Relaxed surfaces of SrSiCuAgTe4 (I-4)

Miller indices refer to the conventional cell with roughly a = 7.3 Å, c = 8.4 Å. A slab's termination, or an adsorbate's site, needn't be the most stable one. Unless it was free, the lattice is the bulk crystal's, which may come from another functional.

A (001) slab (6 Ag, 6 Cu, 6 Si, 6 Sr and 24 Te atoms), relaxed in r2SCAN with the first 20 atoms held:
48
Lattice="7.2922 0 0 0 14.5845 0 0 0 28.9365" pbc="T T F"
Cu 3.646 0 12.212
Ag 0 3.646 12.212
Cu 3.646 7.292 12.212
Ag 0 10.938 12.212
Te 5.732 1.361 13.04
Te 1.56 5.931 13.04
Te 5.732 8.653 13.04
Te 1.56 13.223 13.04
Si 0 0 14.468
Sr 3.646 3.646 14.468
Si 0 7.292 14.468
Sr 3.646 10.938 14.468
Te 1.361 1.56 15.897
Te 5.931 5.732 15.897
Te 1.361 8.852 15.897
Te 5.931 13.025 15.897
Ag 3.646 0 16.724
Cu 0 3.646 16.724
Ag 3.646 7.292 16.724
Cu 0 10.938 16.724
Te 4.918 2.088 8.389
Te 1.886 5.02 8.489
Te 5.432 9.785 8.461
Te 1.92 12.397 8.546
Ag 3.397 0.036 9.424
Cu 7.013 11.492 9.461
Si 3.517 3.707 9.741
Si 3.635 10.929 9.781
Sr 7.175 0.324 10.165
Sr 0.023 7.209 10.195
Te 5.027 12.521 11.225
Te 4.956 5.146 11.315
Te 2.337 9.413 11.342
Te 2.32 2.154 11.43
Te 5.158 9.6 17.489
Te 5.13 2.368 17.575
Te 2.086 5.017 17.702
Te 2.11 12.276 17.691
Sr 7.056 7.144 18.734
Sr 7.288 0.126 18.78
Si 3.707 10.89 19.138
Si 3.554 3.547 19.232
Cu 3.099 6.946 19.447
Ag 0.056 10.718 19.498
Te 2.238 9.171 20.364
Te 2.25 1.924 20.498
Te 4.768 5.372 20.511
Te 5.278 12.248 20.518

A (001) slab (3 Ag, 3 Cu, 3 Si, 3 Sr and 12 Te atoms), relaxed in r2SCAN with the first 8 atoms held:
24
Lattice="7.2922 0 0 0 7.2922 0 0 0 28.1088" pbc="T T F"
Ag 3.646 0 12.212
Cu 0 3.646 12.212
Te 1.361 1.56 13.04
Te 5.931 5.732 13.04
Si 0 0 14.468
Sr 3.646 3.646 14.468
Te 5.732 1.361 15.897
Te 1.56 5.931 15.897
Te 2.217 1.92 8.415
Te 5.075 5.372 8.415
Cu 3.646 0 9.396
Ag 0 3.646 9.528
Si 3.646 3.646 9.678
Sr 0 0 10.332
Te 5.179 2.302 11.225
Te 2.113 4.99 11.225
Cu 3.646 0 16.681
Te 2.283 2.145 17.337
Te 5.009 5.147 17.337
Sr 0 0 18.608
Si 3.646 3.646 18.868
Ag 0 3.646 20.111
Te 5.123 2.158 20.284
Te 2.169 5.134 20.284
